Relaxed structures from a DFT study of a stack of amorphous SiO2 on β-Ga2O3(-201)

They can include metastable forms and reference structures, such as a clean host or a free molecule. Learned potentials proposed many of the starting structures, and made any amorphous part.

A periodic cell (Ga60O156Si33), relaxed in r2SCAN:
249
Lattice="10.5862 0 0 0.3246 10.5813 0 0 0 27.0751" pbc="T T T"
Ga 4.103 6.849 0.31
Ga 8.001 0.601 0.384
Ga 10.271 2.894 0.652
Ga 1.766 4.77 0.696
O 9.792 1.11 0.844
O 3.52 5.173 0.842
O 5.83 7.183 0.906
O 8.055 9.401 0.902
O 1.436 3.032 1.122
O 8.972 6.539 1.056
O 2.077 0.333 1.227
Ga 6.382 8.847 1.335
O 10.767 8.89 1.27
O 6.949 1.648 1.423
O 3.039 8.008 1.391
O 4.124 2.385 1.485
O 6.302 4.48 1.465
O 5.14 10.12 1.53
O 9.077 3.864 1.583
O 0.84 5.984 1.694
Ga 4.565 4.096 2.222
Ga 0.161 0.081 2.288
Ga 7.449 3.244 2.32
Ga 6.592 6.11 2.332
Ga 9.042 8.463 2.278
Ga 5.324 1.219 2.353
Ga 2.483 2.1 2.414
Ga 1.486 7.55 2.44
Ga 3.533 9.613 2.429
Ga 9.7 5.465 2.545
O 7.21 7.999 2.982
O 0.798 1.528 3.321
O 1.715 9.318 3.338
O 9.534 10.056 3.27
O 2.988 3.684 3.406
O 5.086 5.683 3.39
O 10.049 7.288 3.422
O 3.496 0.749 3.47
O 5.791 2.878 3.467
O 7.961 5.313 3.456
O 6.375 0.098 3.644
O 8.541 2.278 3.664
O 0.141 4.381 3.74
O 4.549 8.539 3.682
O 2.328 6.537 3.797
Ga 8.043 0.605 4.18
Ga 10.237 2.684 4.211
Ga 1.853 4.82 4.247
Ga 4.055 6.874 4.274
Ga 6.207 9.042 4.271
Ga 1.547 9.423 5.235
Ga 3.419 0.938 5.316
Ga 5.599 3.082 5.276
Ga 7.778 5.226 5.301
Ga 9.941 7.322 5.293
O 5.102 1.408 5.884
O 7.289 3.554 5.875
O 9.468 5.65 5.899
O 1.034 7.771 5.862
O 3.223 9.839 5.854
O 0.057 0.041 6.014
O 6.584 6.421 6.021
O 8.727 8.515 5.992
O 7.895 0.717 6.057
O 2.261 2.146 6.083
O 10.099 2.813 6.081
O 4.441 4.258 6.084
O 1.684 4.916 6.108
O 3.854 7.03 6.114
O 6.021 9.166 6.092
Ga 9.395 10.041 7.041
Ga 6.103 0.362 7.132
Ga 0.705 1.561 7.09
Ga 8.307 2.46 7.081
Ga 2.9 3.669 7.125
Ga 10.514 4.545 7.114
Ga 5.058 5.792 7.108
Ga 2.088 6.667 7.091
Ga 7.204 7.925 7.108
Ga 4.239 8.801 7.126
O 9.505 1.219 8.09
O 3.281 5.413 8.125
O 0.543 6.081 8.136
O 5.453 7.548 8.1
O 2.689 8.199 8.118
O 7.622 9.678 8.085
O 4.863 10.354 8.125
O 6.785 1.877 8.182
O 1.11 3.314 8.163
O 8.959 3.947 8.179
O 1.709 0.489 8.326
O 6.104 4.721 8.323
O 8.253 6.817 8.296
O 10.415 8.954 8.252
O 3.926 2.612 8.382
Ga 9.944 7.28 8.832
Ga 7.782 5.149 8.914
Ga 1.518 9.393 8.862
Ga 3.385 0.944 8.981
Ga 5.603 3.065 8.974
Ga 9.347 1.347 9.932
Ga 0.955 3.428 10.039
Ga 3.128 5.53 9.978
Ga 5.269 7.677 9.961
Ga 7.426 9.829 9.953
O 6.993 8.1 10.411
O 9.15 10.255 10.412
O 4.822 5.973 10.474
O 0.413 1.775 10.587
O 2.634 3.883 10.619
O 9.821 7.313 10.687
O 4.183 8.927 10.681
O 1.318 9.43 10.697
O 5.973 0.376 10.819
O 3.149 1.149 10.794
O 5.612 3.243 10.831
O 7.662 5.204 10.787
O 2.025 6.777 10.758
O 10.358 4.579 10.93
O 8.315 2.295 11.266
Ga 7.981 7.044 11.609
Ga 10.222 9.177 11.607
Ga 0.497 6.184 11.69
Ga 2.694 8.373 11.742
Ga 5.739 4.928 11.807
Ga 1.489 0.701 11.906
Ga 6.421 1.847 11.982
Ga 3.547 2.805 12.015
Ga 8.773 4.141 11.988
Ga 4.665 10.457 11.957
O 8.653 8.651 12.471
O 6.373 6.48 12.632
O 10.384 0.168 12.65
O 2.94 10.005 12.695
O 4.761 1.591 12.795
O 4.201 4.423 12.845
O 0.7 7.862 12.827
Ga 9.126 1.411 12.927
O 1.931 2.308 12.933
O 8.972 5.952 12.949
O 1.422 5.16 13.014
O 3.653 7.287 12.997
O 6.974 3.692 13.169
O 5.7 9.38 13.184
O 7.48 0.751 13.346
O 9.686 3.106 13.353
Ga 7.479 9.518 13.543
Ga 3.097 5.691 13.595
Ga 0.845 3.541 13.738
Ga 5.384 7.642 13.715
Si 8.409 6.578 14.423
Si 0.556 7.887 14.46
O 7.38 7.854 14.534
Si 6.979 3.871 14.826
O 0.867 9.386 14.94
O 9.776 7.228 15.046
O 1.665 6.865 15.059
O 7.788 5.257 15.165
O 4.818 7.241 15.396
O 7.649 2.553 15.515
O 5.49 3.971 15.499
O 0.736 4.193 15.45
O 9.24 0.386 15.61
O 3.139 5.156 15.648
Si 1.501 5.501 15.95
Si 0.473 10.444 16.088
O 1.123 1.155 16.286
Si 8.087 1.265 16.381
O 3.218 2.789 16.422
Si 4.169 4.09 16.403
Si 4.836 8.038 16.756
O 3.891 9.383 16.833
O 6.835 0.356 16.878
O 6.362 8.486 17.149
Si 2.092 2.013 17.291
O 0.946 5.945 17.375
O 0.501 9.558 17.43
O 8.885 1.716 17.704
O 4.468 4.571 17.928
O 4.222 7.143 17.982
Si 6.733 9.803 17.997
O 2.986 1.059 18.216
O 8.065 4.142 18.166
O 1.268 2.962 18.323
Si 3.792 10.119 18.287
Si 10.741 6.279 18.749
O 9.12 6.43 18.677
Si 4.848 5.91 18.8
O 6.45 6.133 18.796
O 5.346 10.149 18.823
Si 8.417 2.727 18.854
Si 0.985 9.212 18.935
O 7.982 9.545 19.01
Si 7.877 5.469 19.081
O 2.575 9.436 19.141
O 0.725 7.667 19.297
O 7.045 2.197 19.549
Si 0.589 3.454 19.723
O 0.508 5.067 19.741
O 10.546 10.111 19.831
O 9.682 2.838 19.851
O 4.282 5.899 20.318
Si 8.997 9.81 20.258
O 7.881 4.984 20.625
Si 6.933 1.561 21.048
O 8.107 0.47 21.102
O 1.371 3.064 21.059
O 5.49 0.873 21.29
O 9.087 8.569 21.299
O 3.307 10.286 21.718
Si 4.376 5.596 21.926
Si 7.287 4.364 22.006
O 3.533 2.308 22.136
O 7.316 2.745 22.073
Si 4.125 0.825 22.158
O 5.722 4.73 22.151
Si 2.324 3.342 22.329
O 3.014 4.803 22.331
O 0.872 8.799 22.529
Si 9.809 8.672 22.757
Si 2.153 9.785 22.812
O 4.502 6.881 22.91
O 8.257 4.935 23.155
O 1.179 0.595 23.287
O 9.271 10.024 23.492
O 9.302 7.363 23.569
O 4.517 0.54 23.7
O 1.476 3.098 23.716
O 3.049 9.197 24.018
Si 8.258 6.231 24.125
O 6.718 6.64 24.254
Si 0.929 1.724 24.393
Si 5.21 7.192 24.371
O 5.525 8.777 24.612
Si 4.392 9.899 24.639
O 9.937 1.607 24.753
Si 8.999 0.251 24.892
O 8.717 5.802 25.598
O 4.272 6.702 25.578
O 7.683 0.733 25.664
O 1.688 1.42 25.807
O 9.925 9.695 25.902
O 4.086 10.451 26.131
O 0.232 7.227 26.307
O 1.801 9.372 26.333
Si 2.264 0.162 26.672
O 10.712 4.633 26.712
Si 0.369 8.778 26.694
Si 9.785 6.038 26.764

A periodic cell (Ga60O156Si33), relaxed in HSE06:
249
Lattice="10.5862 0 0 0.3246 10.5813 0 0 0 27.0751" pbc="T T T"
Ga 4.105 6.849 0.309
Ga 7.996 0.608 0.376
Ga 10.262 2.908 0.666
Ga 1.756 4.779 0.698
O 9.779 1.128 0.845
O 3.508 5.181 0.839
O 5.821 7.191 0.92
O 8.046 9.414 0.908
O 1.429 3.042 1.116
O 8.971 6.549 1.056
O 2.072 0.336 1.218
Ga 6.378 8.853 1.34
O 10.761 8.901 1.272
O 6.941 1.653 1.414
O 3.039 8.014 1.389
O 4.117 2.393 1.492
O 6.291 4.489 1.477
O 5.138 10.125 1.539
O 9.067 3.877 1.592
O 0.832 5.996 1.694
Ga 4.555 4.103 2.222
Ga 0.15 0.092 2.283
Ga 5.319 1.228 2.345
Ga 7.438 3.246 2.309
Ga 6.578 6.117 2.342
Ga 9.034 8.479 2.285
Ga 2.474 2.11 2.412
Ga 1.487 7.559 2.433
Ga 3.524 9.623 2.425
Ga 9.688 5.481 2.546
O 7.199 8.019 2.984
O 0.783 1.543 3.306
O 1.706 9.324 3.335
O 9.525 10.071 3.265
O 2.971 3.699 3.395
O 5.07 5.694 3.389
O 10.033 7.3 3.423
O 3.477 0.757 3.468
O 5.783 2.883 3.466
O 7.951 5.339 3.46
O 6.368 0.112 3.644
O 8.532 2.287 3.66
O 10.718 4.391 3.736
O 4.538 8.549 3.682
O 2.32 6.545 3.793
Ga 8.033 0.617 4.177
Ga 10.225 2.697 4.204
Ga 1.841 4.831 4.242
Ga 4.042 6.886 4.271
Ga 6.191 9.061 4.266
Ga 1.546 9.422 5.233
Ga 3.416 0.937 5.314
Ga 5.599 3.079 5.275
Ga 7.776 5.229 5.302
Ga 9.937 7.324 5.292
O 3.22 9.839 5.848
O 5.099 1.406 5.877
O 7.288 3.555 5.866
O 9.466 5.652 5.892
O 1.031 7.772 5.854
O 0.06 0.037 6.02
O 6.586 6.415 6.034
O 8.731 8.511 6.004
O 7.898 0.717 6.053
O 2.264 2.141 6.093
O 10.1 2.812 6.075
O 4.445 4.252 6.092
O 1.685 4.915 6.103
O 3.853 7.028 6.111
O 6.021 9.165 6.087
Ga 9.393 10.042 7.037
Ga 6.096 0.363 7.131
Ga 0.701 1.562 7.086
Ga 8.303 2.462 7.077
Ga 2.898 3.671 7.122
Ga 10.51 4.547 7.11
Ga 5.055 5.792 7.104
Ga 2.084 6.668 7.087
Ga 7.201 7.926 7.106
Ga 4.234 8.803 7.125
O 9.498 1.224 8.089
O 3.275 5.416 8.123
O 0.535 6.088 8.121
O 5.446 7.553 8.096
O 2.68 8.206 8.104
O 7.613 9.683 8.083
O 4.85 10.362 8.113
O 6.774 1.883 8.164
O 1.102 3.319 8.16
O 8.95 3.956 8.162
O 1.701 0.49 8.327
O 6.101 4.725 8.324
O 8.251 6.82 8.296
O 10.41 8.956 8.253
O 3.922 2.617 8.385
Ga 9.941 7.282 8.829
Ga 7.779 5.152 8.907
Ga 1.512 9.394 8.858
Ga 3.376 0.95 8.973
Ga 5.601 3.069 8.967
Ga 9.354 1.335 9.93
Ga 0.956 3.423 10.035
Ga 3.132 5.521 9.976
Ga 5.274 7.667 9.958
Ga 7.431 9.817 9.952
O 6.995 8.091 10.405
O 9.153 10.247 10.406
O 4.823 5.967 10.471
O 0.416 1.771 10.581
O 2.632 3.877 10.614
O 9.827 7.303 10.682
O 4.191 8.912 10.686
O 1.318 9.411 10.692
O 5.982 0.362 10.822
O 3.148 1.142 10.787
O 5.631 3.24 10.823
O 7.67 5.2 10.781
O 2.036 6.764 10.769
O 10.366 4.573 10.934
O 8.322 2.286 11.261
Ga 7.979 7.035 11.606
Ga 10.224 9.168 11.605
Ga 0.501 6.181 11.687
Ga 2.702 8.366 11.74
Ga 5.738 4.921 11.804
Ga 1.49 0.697 11.904
Ga 6.422 1.839 11.972
Ga 3.539 2.795 12.014
Ga 8.775 4.136 11.98
Ga 4.666 10.449 11.951
O 8.648 8.645 12.456
O 10.381 0.168 12.634
O 6.368 6.473 12.626
O 2.941 10.001 12.68
O 4.759 1.585 12.775
O 4.196 4.416 12.83
O 0.69 7.855 12.832
Ga 9.123 1.408 12.913
O 1.926 2.306 12.926
O 8.962 5.945 12.944
O 1.42 5.157 13.017
O 3.651 7.28 13.008
O 6.972 3.682 13.17
O 5.698 9.371 13.178
O 7.485 0.741 13.335
O 9.687 3.099 13.339
Ga 7.475 9.511 13.524
Ga 3.095 5.679 13.585
Ga 0.84 3.538 13.732
Ga 5.384 7.636 13.717
Si 8.399 6.57 14.413
O 7.381 7.85 14.518
Si 0.543 7.879 14.463
Si 6.974 3.864 14.823
O 0.843 9.379 14.947
O 9.764 7.216 15.039
O 1.65 6.862 15.062
O 7.78 5.251 15.156
O 0.745 4.185 15.443
O 4.831 7.252 15.406
O 7.64 2.549 15.519
O 5.486 3.968 15.494
O 9.247 0.401 15.631
O 3.138 5.158 15.641
Si 1.498 5.495 15.944
Si 0.475 10.443 16.097
O 1.139 1.143 16.295
Si 8.09 1.274 16.396
O 3.22 2.802 16.436
Si 4.171 4.099 16.404
Si 4.855 8.041 16.766
O 3.905 9.379 16.841
O 6.845 0.361 16.899
O 6.378 8.493 17.152
Si 2.106 2.006 17.297
O 0.941 5.928 17.369
O 0.504 9.559 17.435
O 8.882 1.736 17.713
O 4.485 4.587 17.921
O 4.25 7.152 17.998
Si 6.74 9.805 18.009
O 3.013 1.057 18.209
O 8.064 4.148 18.191
O 1.28 2.941 18.336
Si 3.802 10.115 18.29
O 9.137 6.42 18.704
Si 4.865 5.913 18.81
O 6.465 6.136 18.825
Si 10.757 6.27 18.75
O 5.352 10.14 18.831
Si 8.422 2.735 18.873
Si 0.989 9.207 18.934
O 7.981 9.543 19.026
Si 7.889 5.47 19.109
O 2.576 9.448 19.14
O 0.747 7.659 19.283
O 7.059 2.2 19.574
Si 0.604 3.449 19.727
O 0.537 5.061 19.736
O 10.545 10.092 19.832
O 9.694 2.845 19.855
O 4.294 5.888 20.323
Si 8.998 9.803 20.268
O 7.893 4.979 20.648
O 8.114 0.463 21.114
Si 6.944 1.556 21.066
O 1.38 3.064 21.064
O 5.502 0.87 21.307
O 9.093 8.565 21.308
O 3.322 10.275 21.725
Si 4.387 5.586 21.93
Si 7.295 4.356 22.023
O 3.536 2.296 22.134
O 7.324 2.739 22.092
Si 4.132 0.818 22.164
O 5.731 4.723 22.158
Si 2.334 3.335 22.331
O 3.029 4.792 22.335
O 0.88 8.796 22.531
Si 9.821 8.662 22.76
Si 2.161 9.781 22.811
O 4.512 6.869 22.913
O 8.259 4.926 23.174
O 1.191 0.593 23.276
O 9.281 10.006 23.502
O 9.318 7.349 23.563
O 4.516 0.538 23.707
O 1.485 3.091 23.715
O 3.049 9.194 24.02
Si 8.268 6.23 24.128
O 6.733 6.656 24.247
Si 0.936 1.716 24.383
Si 5.22 7.189 24.369
O 5.522 8.775 24.607
Si 4.39 9.895 24.639
O 9.946 1.597 24.736
Si 9.005 0.251 24.889
O 8.717 5.813 25.604
O 4.294 6.7 25.581
O 7.691 0.743 25.655
O 1.691 1.411 25.796
O 9.92 9.707 25.916
O 4.081 10.442 26.13
O 0.225 7.237 26.312
O 1.794 9.373 26.333
Si 2.26 0.158 26.667
O 10.703 4.644 26.721
Si 0.362 8.785 26.699
Si 9.783 6.048 26.771
